Relaxed structures from a DFT study of interstitial H at the threading edge (a-type) dislocation in SiC (P63mc)

They can include metastable forms and reference structures, such as a clean host or a free molecule. Learned potentials proposed many of the starting structures, and made any amorphous part.

The defect in the dipole's cell (C240HSi240, charge +1), relaxed in r2SCAN:
481
Lattice="13.9724 -16.1839 0.0157 16.7774 16.1839 -0.0009 0 0 10.0766" pbc="T T T"
Si 19.756 -5.739 0.012
Si 3.011 -3.269 0.005
Si 8.905 -3.334 0.007
Si 11.852 -3.202 0.007
Si 9.947 -0.526 0.007
Si 12.957 -0.448 0.006
Si 16.014 -0.387 0.008
Si 23.349 -0.297 0.012
Si 4.048 2.111 0.01
Si 7.645 2.098 0.023
Si 10.843 2.242 0.004
Si 9.006 4.914 0.002
Si 16.814 13.046 0
Si 4.811 -0.771 0.075
Si 7.117 -0.805 0.111
Si 19.16 -0.248 0.057
C 5.961 -3.472 1.849
C 19.707 2.606 1.849
C 14.843 -13.965 1.899
C 10.424 -11.256 1.888
C 13.494 -11.275 1.897
C 16.628 -11.308 1.908
C 8.995 -8.603 1.881
C 12.037 -8.609 1.892
C 15.118 -8.587 1.9
C 18.235 -8.56 1.907
C 21.332 -8.537 1.91
C 7.485 -6.013 1.874
C 10.505 -5.969 1.886
C 13.532 -5.906 1.895
C 16.622 -5.839 1.899
C 22.9 -5.755 1.906
C 19.764 -5.718 1.913
C 8.912 -3.372 1.883
C 3.026 -3.264 1.887
C 11.856 -3.228 1.896
C 14.89 -3.164 1.898
C 24.621 -3.08 1.907
C 18.028 -3.043 1.905
C 21.39 -2.927 1.894
C 7.309 -0.766 1.933
C 4.683 -0.678 1.926
C 1.84 -0.492 1.875
C 10.039 -0.548 1.886
C 12.974 -0.457 1.891
C 15.985 -0.387 1.896
C 26.539 -0.415 1.899
C 29.595 -0.444 1.897
C 23.454 -0.315 1.896
C 18.948 -0.089 1.889
C 4.102 2.102 1.897
C 7.499 2.057 1.905
C 10.77 2.212 1.895
C 28.512 2.249 1.892
C 13.872 2.299 1.885
C 25.484 2.3 1.882
C 16.835 2.413 1.868
C 22.568 2.454 1.853
C 5.818 4.819 1.894
C 8.974 4.887 1.902
C 12.098 4.974 1.892
C 15.15 5.043 1.883
C 24.185 5.012 1.873
C 18.145 5.119 1.873
C 21.178 5.136 1.874
C 22.724 7.645 1.875
C 10.468 7.673 1.893
C 13.561 7.7 1.888
C 16.608 7.722 1.881
C 19.65 7.693 1.877
C 21.202 10.215 1.873
C 18.179 10.331 1.882
C 12.057 10.386 1.888
C 15.139 10.378 1.885
C 16.821 13.032 1.886
C 13.768 13.062 1.888
Si 13.212 -14.86 2.527
Si 11.92 -12.163 2.525
Si 15.018 -12.182 2.524
Si 10.499 -9.496 2.523
Si 13.566 -9.495 2.526
Si 16.671 -9.49 2.527
Si 19.789 -9.506 2.527
Si 9 -6.865 2.521
Si 5.949 -6.821 2.52
Si 12.031 -6.842 2.524
Si 15.096 -6.785 2.525
Si 18.217 -6.708 2.528
Si 21.328 -6.677 2.533
Si 7.457 -4.297 2.514
Si 4.453 -4.249 2.514
Si 10.424 -4.219 2.521
Si 13.413 -4.122 2.524
Si 16.512 -4.032 2.526
Si 26.147 -4.011 2.534
Si 22.979 -3.938 2.547
Si 19.728 -3.841 2.542
Si 5.984 -1.77 2.51
Si 8.734 -1.629 2.52
Si 3.196 -1.502 2.533
Si 11.572 -1.443 2.52
Si 14.559 -1.378 2.514
Si 17.672 -1.253 2.507
Si 24.932 -1.31 2.54
Si 28.012 -1.348 2.532
Si 5.701 0.986 2.473
Si 9.275 1.17 2.506
Si 2.37 1.257 2.506
Si 12.429 1.318 2.513
Si 15.459 1.395 2.508
Si 23.933 1.442 2.528
Si 26.927 1.355 2.526
Si 18.369 1.563 2.486
Si 4.207 3.918 2.502
Si 7.416 3.896 2.502
Si 10.587 4.018 2.512
Si 13.675 4.093 2.514
Si 25.648 4.067 2.52
Si 16.687 4.174 2.51
Si 22.645 4.216 2.516
Si 19.669 4.311 2.516
Si 8.927 6.724 2.517
Si 12.033 6.778 2.518
Si 15.097 6.816 2.517
Si 24.229 6.756 2.518
Si 18.124 6.853 2.518
Si 21.182 6.852 2.52
Si 19.667 9.418 2.519
Si 10.483 9.492 2.519
Si 13.589 9.485 2.518
Si 16.641 9.476 2.519
Si 15.262 12.148 2.519
Si 18.272 12.081 2.52
Si 17.068 14.806 2.516
Si 21.934 -1.25 2.65
Si 21.072 1.7 2.56
C 5.96 -1.861 4.327
C 13.26 -14.866 4.426
C 11.941 -12.171 4.42
C 15.036 -12.186 4.424
C 10.506 -9.506 4.414
C 13.574 -9.502 4.421
C 16.678 -9.493 4.429
C 19.792 -9.52 4.436
C 9.002 -6.877 4.404
C 12.03 -6.854 4.415
C 5.945 -6.833 4.4
C 15.092 -6.793 4.425
C 18.219 -6.713 4.435
C 21.329 -6.688 4.439
C 4.446 -4.279 4.386
C 7.457 -4.329 4.39
C 10.419 -4.245 4.404
C 13.392 -4.138 4.419
C 16.493 -4.046 4.431
C 26.169 -4.02 4.434
C 19.735 -3.823 4.445
C 8.756 -1.705 4.4
C 3.239 -1.525 4.407
C 11.524 -1.471 4.414
C 14.491 -1.408 4.41
C 28.071 -1.36 4.425
C 17.571 -1.321 4.394
C 21.99 -1.264 4.405
C 25.003 -1.313 4.424
C 5.653 1.061 4.417
C 9.254 1.173 4.423
C 2.408 1.26 4.417
C 12.378 1.307 4.419
C 26.975 1.344 4.419
C 15.402 1.382 4.414
C 23.971 1.417 4.41
C 18.311 1.565 4.405
C 21.121 1.674 4.394
C 4.212 3.926 4.412
C 7.408 3.868 4.416
C 10.575 4.006 4.416
C 13.658 4.076 4.415
C 25.66 4.055 4.414
C 16.674 4.159 4.408
C 22.662 4.212 4.392
C 19.66 4.279 4.394
C 8.922 6.709 4.42
C 12.031 6.765 4.417
C 15.095 6.803 4.411
C 18.121 6.839 4.402
C 21.176 6.838 4.397
C 24.234 6.753 4.403
C 19.664 9.404 4.397
C 10.489 9.476 4.423
C 13.598 9.475 4.415
C 16.648 9.466 4.406
C 15.288 12.137 4.41
C 18.29 12.069 4.4
C 17.122 14.789 4.411
C 22.985 -3.966 4.455
H 21.114 0.636 4.746
Si 14.877 -13.971 5.048
Si 10.442 -11.265 5.044
Si 13.511 -11.283 5.044
Si 16.635 -11.314 5.041
Si 9 -8.606 5.042
Si 12.041 -8.618 5.043
Si 15.118 -8.597 5.044
Si 18.236 -8.574 5.047
Si 21.331 -8.553 5.049
Si 7.481 -6.032 5.04
Si 10.498 -5.985 5.043
Si 13.52 -5.92 5.044
Si 16.611 -5.857 5.046
Si 19.765 -5.737 5.047
Si 5.956 -3.52 5.044
Si 8.898 -3.426 5.048
Si 3.051 -3.279 5.034
Si 11.822 -3.247 5.042
Si 14.851 -3.185 5.044
Si 4.794 -0.698 5.002
Si 12.884 -0.47 5.049
Si 23.535 -0.354 5.033
Si 26.616 -0.426 5.048
Si 7.487 2.014 5.04
Si 4.104 2.114 5.024
Si 10.739 2.207 5.039
Si 28.553 2.24 5.047
Si 13.823 2.291 5.044
Si 25.525 2.285 5.047
Si 22.628 2.488 5.038
Si 5.817 4.805 5.032
Si 8.963 4.864 5.029
Si 12.085 4.963 5.035
Si 15.136 5.034 5.039
Si 24.202 5.021 5.038
Si 18.142 5.112 5.04
Si 21.177 5.122 5.032
Si 22.72 7.637 5.038
Si 10.47 7.656 5.035
Si 13.562 7.691 5.037
Si 16.61 7.716 5.038
Si 19.649 7.687 5.037
Si 21.199 10.202 5.038
Si 18.189 10.325 5.035
Si 12.072 10.376 5.038
Si 15.154 10.371 5.037
Si 16.856 13.023 5.036
Si 13.807 13.055 5.035
Si 22.914 -5.779 5.055
Si 18 -3.082 5.052
Si 24.655 -3.088 5.051
Si 21.442 -2.931 5.065
Si 7.273 -1.027 5.098
Si 9.957 -0.565 5.063
Si 1.918 -0.502 5.057
Si 29.664 -0.453 5.054
Si 15.832 -0.376 5.052
Si 18.564 -0.071 5.146
Si 16.781 2.415 5.056
Si 19.698 2.578 5.056
C 14.865 -13.966 6.942
C 10.437 -11.25 6.929
C 13.503 -11.272 6.934
C 16.627 -11.306 6.937
C 9.004 -8.582 6.921
C 12.039 -8.599 6.93
C 15.116 -8.586 6.937
C 18.235 -8.574 6.945
C 21.333 -8.548 6.948
C 7.486 -6 6.914
C 10.496 -5.95 6.924
C 13.523 -5.899 6.933
C 16.616 -5.847 6.943
C 19.755 -5.739 6.947
C 5.955 -3.498 6.905
C 8.873 -3.353 6.913
C 3.043 -3.278 6.903
C 11.817 -3.221 6.926
C 14.863 -3.164 6.933
C 18.007 -3.068 6.945
C 24.604 -3.067 6.948
C 5.135 -0.783 6.875
C 6.773 -0.808 6.888
C 9.804 -0.551 6.94
C 2.039 -0.508 6.939
C 12.865 -0.466 6.933
C 29.683 -0.451 6.941
C 15.9 -0.405 6.929
C 26.607 -0.421 6.937
C 18.937 -0.304 6.898
C 23.562 -0.339 6.914
C 4.106 2.116 6.927
C 7.581 2.09 6.937
C 10.789 2.229 6.935
C 28.541 2.246 6.936
C 13.868 2.297 6.933
C 25.517 2.298 6.931
C 16.855 2.376 6.934
C 22.624 2.542 6.894
C 19.736 2.583 6.906
C 5.828 4.798 6.933
C 8.991 4.901 6.925
C 12.105 4.985 6.928
C 15.159 5.038 6.925
C 18.155 5.122 6.916
C 24.203 5.051 6.917
C 21.179 5.174 6.898
C 10.469 7.681 6.931
C 13.566 7.706 6.927
C 16.613 7.729 6.92
C 19.647 7.712 6.911
C 22.724 7.67 6.913
C 21.198 10.224 6.911
C 18.184 10.339 6.915
C 12.056 10.396 6.931
C 15.147 10.386 6.924
C 16.85 13.034 6.919
C 13.783 13.065 6.924
C 22.884 -5.74 6.955
C 21.318 -2.875 6.965
Si 4.582 -2.491 7.545
Si 22.335 0.838 7.538
Si 16.521 -13.109 7.57
Si 13.357 -13.049 7.568
Si 11.989 -10.371 7.564
Si 15.081 -10.39 7.565
Si 18.227 -10.43 7.568
Si 8.964 -10.316 7.562
Si 7.49 -7.713 7.561
Si 10.522 -7.706 7.563
Si 13.567 -7.692 7.564
Si 16.662 -7.671 7.566
Si 19.777 -7.612 7.568
Si 22.877 -7.591 7.573
Si 5.958 -5.181 7.562
Si 8.964 -5.098 7.566
Si 11.968 -5.007 7.562
Si 15.024 -4.967 7.564
Si 18.136 -4.89 7.566
Si 24.492 -4.868 7.569
Si 21.316 -4.779 7.572
Si 7.344 -2.547 7.568
Si 10.246 -2.332 7.564
Si 13.254 -2.258 7.562
Si 16.329 -2.202 7.564
Si 26.261 -2.193 7.567
Si 19.523 -2.081 7.558
Si 23.083 -2.085 7.569
Si 3.759 0.342 7.566
Si 8.087 0.337 7.587
Si 0.564 0.447 7.56
Si 11.225 0.453 7.57
Si 14.275 0.521 7.572
Si 25.166 0.533 7.567
Si 28.214 0.479 7.57
Si 17.26 0.622 7.589
Si 20.112 0.903 7.554
Si 5.836 2.928 7.57
Si 9.118 3.093 7.559
Si 12.267 3.196 7.562
Si 27.074 3.171 7.566
Si 15.303 3.269 7.568
Si 24.13 3.322 7.559
Si 18.243 3.399 7.565
Si 21.195 3.486 7.55
Si 7.385 5.774 7.555
Si 10.516 5.862 7.556
Si 13.607 5.922 7.558
Si 16.636 5.982 7.559
Si 19.657 6.001 7.558
Si 22.716 5.959 7.558
Si 21.19 8.514 7.558
Si 12.019 8.598 7.556
Si 15.096 8.617 7.557
Si 18.142 8.599 7.556
Si 19.73 11.163 7.555
Si 13.636 11.287 7.555
Si 16.705 11.266 7.555
Si 18.426 13.904 7.555
Si 15.385 13.961 7.554
C 8.95 -10.312 9.444
C 7.492 -7.698 9.44
C 5.963 -5.151 9.433
C 8.982 -5.08 9.448
C 4.525 -2.476 9.428
C 7.403 -2.505 9.433
C 3.569 0.37 9.435
C 8.289 0.377 9.442
C 20.405 0.899 9.432
C 22.039 0.852 9.426
C 15.354 3.279 9.447
C 24.093 3.321 9.431
C 18.286 3.397 9.428
C 21.198 3.53 9.415
C 16.65 5.984 9.442
C 19.66 6.014 9.436
C 22.718 5.974 9.435
C 21.194 8.524 9.439
C 15.094 8.623 9.449
C 18.138 8.604 9.443
C 19.716 11.168 9.444
C 16.688 11.275 9.448
C 18.375 13.915 9.446
C 15.335 13.969 9.449
C 14.436 -15.724 9.46
C 16.49 -13.099 9.473
C 13.317 -13.039 9.462
C 11.974 -10.362 9.456
C 15.07 -10.381 9.466
C 18.227 -10.429 9.474
C 10.522 -7.698 9.451
C 13.568 -7.68 9.461
C 16.666 -7.661 9.468
C 19.776 -7.597 9.475
C 22.877 -7.582 9.476
C 11.985 -4.989 9.457
C 15.043 -4.95 9.462
C 18.15 -4.869 9.469
C 24.477 -4.858 9.47
C 21.315 -4.772 9.477
C 10.3 -2.306 9.453
C 13.31 -2.238 9.459
C 16.385 -2.179 9.464
C 26.211 -2.186 9.468
C 23.029 -2.085 9.474
C 19.576 -2.049 9.483
C 11.344 0.475 9.451
C 14.387 0.534 9.457
C 25.031 0.547 9.462
C 28.127 0.488 9.462
C 17.439 0.614 9.452
C 5.841 2.888 9.468
C 9.154 3.11 9.466
C 12.314 3.211 9.458
C 27.032 3.181 9.452
C 7.387 5.779 9.462
C 10.529 5.874 9.46
C 13.623 5.931 9.452
C 12.018 8.606 9.454
C 13.617 11.295 9.451
Si 14.815 -13.961 10.086
Si 13.482 -11.265 10.084
Si 16.61 -11.301 10.087
Si 10.417 -11.24 10.081
Si 8.996 -8.574 10.079
Si 12.034 -8.592 10.082
Si 15.112 -8.579 10.083
Si 18.233 -8.57 10.085
Si 21.332 -8.54 10.089
Si 7.486 -5.977 10.079
Si 10.504 -5.942 10.081
Si 13.532 -5.888 10.081
Si 16.624 -5.836 10.081
Si 22.886 -5.737 10.084
Si 5.956 -3.434 10.063
Si 14.897 -3.148 10.081
Si 24.581 -3.055 10.085
Si 18.04 -3.047 10.08
Si 21.328 -2.909 10.071
Si 1.908 -0.496 10.068
Si 26.506 -0.407 10.086
Si 29.599 -0.441 10.087
Si 13.923 2.312 10.077
Si 25.463 2.311 10.077
Si 28.491 2.254 10.083
Si 16.918 2.391 10.069
Si 22.564 2.529 10.056
Si 19.808 2.58 10.058
Si 5.828 4.798 10.072
Si 12.124 4.998 10.077
Si 15.178 5.053 10.075
Si 18.177 5.13 10.073
Si 24.186 5.051 10.073
Si 21.185 5.197 10.079
Si 10.475 7.69 10.074
Si 13.569 7.717 10.074
Si 16.616 7.736 10.075
Si 19.651 7.728 10.077
Si 22.728 7.683 10.076
Si 21.203 10.246 10.077
Si 18.173 10.346 10.077
Si 12.048 10.405 10.072
Si 15.136 10.395 10.074
Si 13.751 13.077 10.074

The defect in the dipole's cell (C240HSi240, charge +1), relaxed in r2SCAN:
481
Lattice="13.9724 -16.1839 0.0157 16.7774 16.1839 -0.0009 0 0 10.0766" pbc="T T T"
Si 3.008 -3.272 0.006
Si 8.9 -3.332 0.009
Si 11.847 -3.201 0.007
Si 9.938 -0.524 0.006
Si 4.049 2.109 0.011
Si 7.644 2.099 0.023
Si 9.006 4.913 0.001
Si 21.187 5.195 0.009
Si 16.812 13.045 0.001
Si 4.804 -0.774 0.077
Si 7.108 -0.803 0.112
C 5.957 -3.475 1.85
C 22.626 2.513 1.849
C 19.716 2.58 1.848
C 14.847 -13.965 1.9
C 10.432 -11.252 1.889
C 13.499 -11.275 1.898
C 16.63 -11.31 1.908
C 9.003 -8.591 1.883
C 12.04 -8.606 1.892
C 15.118 -8.589 1.899
C 18.235 -8.562 1.906
C 21.332 -8.539 1.909
C 7.484 -6.012 1.877
C 10.505 -5.963 1.886
C 13.53 -5.906 1.894
C 16.617 -5.847 1.897
C 22.902 -5.767 1.903
C 19.761 -5.72 1.91
C 8.905 -3.366 1.884
C 3.022 -3.267 1.888
C 11.849 -3.225 1.895
C 14.879 -3.167 1.896
C 18.007 -3.053 1.9
C 24.621 -3.081 1.907
C 21.397 -2.948 1.884
C 7.291 -0.758 1.938
C 4.674 -0.683 1.927
C 1.837 -0.494 1.875
C 10.025 -0.545 1.885
C 12.953 -0.456 1.888
C 15.941 -0.394 1.887
C 26.545 -0.412 1.898
C 29.595 -0.444 1.898
C 23.464 -0.309 1.891
C 18.842 -0.136 1.862
C 4.108 2.097 1.897
C 7.503 2.058 1.904
C 10.769 2.214 1.893
C 13.87 2.298 1.883
C 25.497 2.304 1.883
C 28.519 2.251 1.892
C 16.835 2.403 1.864
C 5.819 4.817 1.893
C 8.975 4.887 1.901
C 12.099 4.973 1.891
C 15.151 5.038 1.883
C 24.21 5.039 1.875
C 18.146 5.112 1.874
C 21.182 5.133 1.883
C 22.725 7.646 1.879
C 10.47 7.669 1.892
C 13.561 7.698 1.888
C 16.608 7.718 1.883
C 19.65 7.69 1.88
C 21.2 10.213 1.875
C 18.177 10.329 1.884
C 12.057 10.384 1.889
C 15.138 10.376 1.886
C 16.819 13.03 1.887
C 13.767 13.061 1.888
H 19.79 -0.388 2.376
Si 13.216 -14.86 2.528
Si 11.925 -12.161 2.526
Si 15.021 -12.183 2.524
Si 10.503 -9.491 2.525
Si 13.567 -9.495 2.526
Si 16.672 -9.493 2.526
Si 19.788 -9.509 2.526
Si 9.002 -6.858 2.524
Si 5.948 -6.82 2.523
Si 12.029 -6.839 2.524
Si 15.092 -6.789 2.524
Si 18.214 -6.712 2.526
Si 21.326 -6.682 2.531
Si 4.449 -4.252 2.516
Si 7.453 -4.296 2.516
Si 10.418 -4.214 2.522
Si 13.404 -4.123 2.523
Si 16.5 -4.045 2.523
Si 22.987 -3.96 2.548
Si 26.148 -4.013 2.535
Si 19.721 -3.848 2.541
Si 5.974 -1.775 2.511
Si 8.72 -1.622 2.521
Si 3.19 -1.506 2.534
Si 11.556 -1.44 2.519
Si 14.525 -1.38 2.51
Si 17.564 -1.279 2.496
Si 24.946 -1.305 2.54
Si 28.015 -1.348 2.533
Si 5.714 0.973 2.471
Si 9.276 1.175 2.505
Si 2.373 1.254 2.506
Si 12.425 1.32 2.512
Si 15.451 1.392 2.508
Si 26.935 1.359 2.528
Si 23.944 1.452 2.537
Si 18.359 1.57 2.498
Si 4.21 3.914 2.501
Si 7.418 3.895 2.501
Si 10.587 4.018 2.511
Si 13.674 4.091 2.514
Si 25.658 4.074 2.523
Si 16.686 4.17 2.512
Si 19.667 4.309 2.531
Si 22.682 4.258 2.532
Si 8.928 6.722 2.516
Si 12.034 6.776 2.518
Si 15.097 6.813 2.518
Si 18.124 6.85 2.522
Si 24.241 6.772 2.523
Si 21.182 6.852 2.525
Si 19.665 9.416 2.522
Si 10.486 9.485 2.519
Si 13.589 9.483 2.518
Si 16.64 9.473 2.521
Si 15.261 12.147 2.519
Si 18.269 12.078 2.522
Si 17.067 14.804 2.517
Si 22.056 -1.338 2.66
Si 21.157 1.955 2.679
C 5.954 -1.864 4.328
C 13.263 -14.866 4.427
C 11.945 -12.169 4.421
C 15.038 -12.187 4.424
C 10.509 -9.502 4.416
C 13.575 -9.501 4.421
C 16.678 -9.494 4.428
C 19.791 -9.522 4.435
C 9.004 -6.871 4.406
C 12.028 -6.851 4.415
C 5.944 -6.831 4.402
C 15.091 -6.793 4.424
C 18.216 -6.715 4.433
C 21.327 -6.692 4.438
C 4.442 -4.281 4.388
C 7.454 -4.328 4.391
C 10.415 -4.24 4.405
C 13.387 -4.136 4.417
C 16.489 -4.045 4.427
C 26.167 -4.019 4.435
C 19.732 -3.829 4.442
C 8.748 -1.699 4.401
C 3.234 -1.528 4.408
C 11.519 -1.468 4.413
C 14.489 -1.404 4.408
C 28.069 -1.36 4.425
C 17.581 -1.309 4.387
C 22.007 -1.296 4.393
C 24.995 -1.307 4.427
C 5.66 1.055 4.417
C 9.254 1.176 4.422
C 2.411 1.258 4.417
C 12.377 1.308 4.418
C 26.98 1.347 4.421
C 15.403 1.383 4.412
C 23.98 1.426 4.413
C 18.309 1.573 4.4
C 21.133 1.696 4.384
C 4.214 3.923 4.411
C 7.409 3.867 4.415
C 10.575 4.006 4.415
C 13.657 4.076 4.414
C 25.668 4.061 4.417
C 16.672 4.16 4.409
C 22.68 4.224 4.408
C 19.652 4.284 4.406
C 8.922 6.707 4.419
C 12.031 6.763 4.417
C 15.094 6.803 4.412
C 18.118 6.841 4.404
C 21.178 6.838 4.401
C 24.241 6.763 4.407
C 19.662 9.403 4.4
C 10.491 9.47 4.422
C 13.596 9.474 4.415
C 16.645 9.466 4.407
C 15.285 12.136 4.411
C 18.287 12.067 4.401
C 17.119 14.788 4.412
C 22.987 -3.981 4.456
Si 14.88 -13.971 5.048
Si 10.446 -11.261 5.046
Si 13.513 -11.283 5.044
Si 16.636 -11.316 5.041
Si 9.004 -8.6 5.044
Si 12.042 -8.616 5.044
Si 15.118 -8.597 5.044
Si 18.235 -8.576 5.045
Si 21.33 -8.556 5.048
Si 7.48 -6.03 5.043
Si 10.498 -5.98 5.044
Si 13.518 -5.919 5.043
Si 16.608 -5.857 5.045
Si 19.763 -5.742 5.044
Si 5.952 -3.521 5.046
Si 8.893 -3.422 5.049
Si 3.047 -3.282 5.035
Si 11.817 -3.243 5.042
Si 14.846 -3.183 5.041
Si 17.997 -3.079 5.046
Si 4.788 -0.702 5.003
Si 12.88 -0.468 5.047
Si 26.613 -0.422 5.048
Si 23.52 -0.335 5.033
Si 7.489 2.015 5.039
Si 4.107 2.11 5.023
Si 10.739 2.208 5.038
Si 28.557 2.241 5.048
Si 13.823 2.291 5.042
Si 25.53 2.291 5.049
Si 22.612 2.471 5.041
Si 19.728 2.555 5.047
Si 5.817 4.803 5.031
Si 8.963 4.863 5.028
Si 12.085 4.962 5.035
Si 15.135 5.034 5.039
Si 24.211 5.03 5.047
Si 18.141 5.113 5.046
Si 21.181 5.119 5.036
Si 22.722 7.638 5.042
Si 10.471 7.653 5.035
Si 13.561 7.691 5.037
Si 16.609 7.716 5.039
Si 19.649 7.685 5.04
Si 21.198 10.2 5.041
Si 18.187 10.323 5.037
Si 12.071 10.376 5.038
Si 15.152 10.371 5.038
Si 16.853 13.022 5.037
Si 13.805 13.056 5.036
Si 22.915 -5.789 5.056
Si 24.654 -3.086 5.05
Si 21.441 -2.949 5.063
Si 7.263 -1.022 5.098
Si 9.952 -0.562 5.064
Si 1.915 -0.503 5.058
Si 29.663 -0.453 5.055
Si 15.838 -0.373 5.051
Si 18.616 -0.061 5.125
Si 16.783 2.417 5.055
C 14.867 -13.967 6.942
C 13.505 -11.271 6.934
C 16.628 -11.307 6.936
C 10.441 -11.247 6.931
C 9.007 -8.578 6.924
C 12.041 -8.597 6.93
C 15.117 -8.586 6.936
C 18.235 -8.576 6.944
C 21.332 -8.55 6.947
C 7.485 -5.999 6.917
C 10.495 -5.946 6.925
C 13.521 -5.898 6.933
C 16.614 -5.848 6.941
C 19.753 -5.742 6.944
C 5.952 -3.499 6.907
C 8.869 -3.351 6.914
C 3.04 -3.28 6.905
C 11.813 -3.219 6.925
C 14.858 -3.164 6.931
C 18.002 -3.07 6.939
C 24.602 -3.066 6.947
C 5.13 -0.784 6.876
C 6.768 -0.808 6.89
C 2.037 -0.509 6.939
C 9.799 -0.549 6.94
C 12.86 -0.465 6.931
C 29.682 -0.451 6.942
C 15.897 -0.406 6.926
C 26.606 -0.419 6.938
C 18.935 -0.305 6.893
C 23.558 -0.335 6.914
C 4.107 2.114 6.927
C 7.58 2.09 6.936
C 10.788 2.229 6.934
C 28.544 2.248 6.937
C 13.868 2.297 6.931
C 25.521 2.302 6.932
C 16.857 2.374 6.933
C 22.631 2.548 6.901
C 19.737 2.582 6.906
C 5.829 4.797 6.932
C 8.991 4.9 6.924
C 12.105 4.985 6.927
C 15.159 5.037 6.926
C 18.154 5.122 6.921
C 24.21 5.058 6.923
C 21.181 5.174 6.903
C 10.469 7.679 6.931
C 13.565 7.705 6.927
C 16.612 7.728 6.922
C 19.646 7.711 6.915
C 22.725 7.67 6.917
C 21.196 10.223 6.913
C 18.182 10.338 6.917
C 12.055 10.395 6.931
C 15.146 10.385 6.925
C 16.848 13.033 6.92
C 13.781 13.066 6.925
C 22.883 -5.745 6.955
C 21.316 -2.879 6.961
Si 4.578 -2.493 7.546
Si 19.518 -2.084 7.548
Si 22.336 0.846 7.539
Si 20.12 0.9 7.541
Si 16.522 -13.11 7.57
Si 13.359 -13.048 7.568
Si 11.992 -10.368 7.565
Si 15.083 -10.39 7.565
Si 18.227 -10.432 7.567
Si 8.969 -10.311 7.566
Si 7.491 -7.712 7.563
Si 10.524 -7.702 7.564
Si 13.567 -7.691 7.564
Si 16.661 -7.673 7.564
Si 19.776 -7.614 7.566
Si 5.957 -5.182 7.564
Si 8.962 -5.096 7.567
Si 11.966 -5.005 7.562
Si 15.022 -4.967 7.562
Si 18.134 -4.892 7.561
Si 24.49 -4.868 7.568
Si 21.315 -4.783 7.568
Si 7.34 -2.546 7.57
Si 10.242 -2.33 7.564
Si 13.25 -2.256 7.56
Si 16.324 -2.202 7.559
Si 26.26 -2.191 7.567
Si 23.082 -2.081 7.565
Si 3.756 0.341 7.567
Si 8.082 0.338 7.586
Si 0.563 0.446 7.561
Si 11.221 0.454 7.569
Si 14.272 0.521 7.567
Si 25.166 0.538 7.566
Si 28.214 0.48 7.571
Si 17.263 0.618 7.576
Si 5.836 2.927 7.57
Si 9.117 3.093 7.558
Si 12.267 3.196 7.56
Si 27.077 3.174 7.567
Si 15.305 3.267 7.566
Si 24.135 3.327 7.56
Si 18.248 3.396 7.563
Si 21.197 3.483 7.551
Si 7.385 5.773 7.554
Si 10.516 5.86 7.555
Si 13.608 5.921 7.558
Si 16.637 5.98 7.561
Si 19.659 5.998 7.561
Si 22.718 5.959 7.562
Si 21.19 8.513 7.56
Si 8.904 8.59 7.557
Si 12.019 8.597 7.556
Si 15.095 8.616 7.558
Si 18.141 8.596 7.558
Si 19.728 11.16 7.557
Si 13.635 11.287 7.555
Si 16.704 11.265 7.556
Si 18.424 13.903 7.556
Si 15.383 13.961 7.554
C 8.957 -10.307 9.447
C 7.493 -7.697 9.443
C 5.961 -5.152 9.435
C 8.98 -5.078 9.449
C 4.521 -2.478 9.429
C 7.398 -2.503 9.435
C 3.566 0.369 9.435
C 8.282 0.377 9.442
C 11.336 0.476 9.449
C 17.427 0.609 9.446
C 20.4 0.887 9.439
C 22.037 0.855 9.435
C 15.354 3.277 9.446
C 24.1 3.328 9.432
C 18.29 3.391 9.429
C 21.199 3.529 9.418
C 16.651 5.981 9.445
C 19.662 6.011 9.44
C 22.72 5.974 9.44
C 21.194 8.523 9.442
C 15.094 8.621 9.45
C 18.137 8.601 9.445
C 19.714 11.165 9.446
C 16.686 11.274 9.45
C 18.373 13.914 9.447
C 15.333 13.969 9.449
C 14.435 -15.724 9.46
C 16.492 -13.1 9.473
C 13.321 -13.038 9.463
C 11.978 -10.36 9.457
C 15.072 -10.381 9.466
C 18.228 -10.43 9.473
C 10.525 -7.693 9.452
C 13.569 -7.679 9.46
C 16.666 -7.663 9.466
C 19.776 -7.598 9.474
C 22.877 -7.585 9.475
C 11.984 -4.986 9.457
C 15.04 -4.95 9.46
C 18.146 -4.873 9.465
C 24.476 -4.859 9.47
C 21.314 -4.776 9.473
C 10.295 -2.304 9.453
C 13.305 -2.237 9.457
C 16.376 -2.18 9.46
C 26.209 -2.185 9.468
C 19.564 -2.055 9.474
C 23.028 -2.084 9.471
C 14.377 0.534 9.453
C 28.127 0.49 9.462
C 25.033 0.551 9.461
C 5.842 2.887 9.467
C 9.154 3.11 9.465
C 12.313 3.21 9.456
C 27.037 3.185 9.453
C 7.388 5.777 9.461
C 10.529 5.872 9.459
C 13.623 5.93 9.452
C 12.017 8.605 9.454
C 13.616 11.295 9.452
Si 14.817 -13.961 10.087
Si 13.485 -11.264 10.084
Si 16.612 -11.302 10.087
Si 10.422 -11.237 10.082
Si 9 -8.57 10.081
Si 12.036 -8.589 10.082
Si 15.112 -8.58 10.083
Si 18.233 -8.572 10.084
Si 21.332 -8.542 10.087
Si 7.485 -5.976 10.082
Si 10.503 -5.939 10.082
Si 13.53 -5.887 10.081
Si 16.621 -5.84 10.078
Si 19.753 -5.742 10.085
Si 22.886 -5.742 10.081
Si 5.952 -3.435 10.065
Si 14.889 -3.15 10.079
Si 18.029 -3.055 10.075
Si 24.581 -3.055 10.084
Si 21.33 -2.914 10.063
Si 1.905 -0.497 10.069
Si 12.947 -0.447 10.08
Si 15.993 -0.389 10.075
Si 26.507 -0.405 10.086
Si 29.598 -0.44 10.088
Si 19.116 -0.254 10.082
Si 23.352 -0.293 10.085
Si 10.841 2.243 10.079
Si 13.921 2.312 10.075
Si 25.468 2.316 10.079
Si 28.494 2.256 10.084
Si 16.917 2.39 10.064
Si 22.571 2.538 10.057
Si 19.815 2.571 10.056
Si 5.828 4.796 10.071
Si 12.124 4.997 10.076
Si 15.178 5.051 10.075
Si 18.179 5.125 10.074
Si 24.193 5.057 10.075
Si 10.476 7.687 10.073
Si 13.569 7.715 10.075
Si 16.616 7.733 10.077
Si 19.651 7.726 10.08
Si 22.729 7.683 10.08
Si 21.201 10.244 10.079
Si 18.172 10.343 10.078
Si 12.048 10.404 10.072
Si 15.135 10.393 10.075
Si 13.749 13.077 10.074
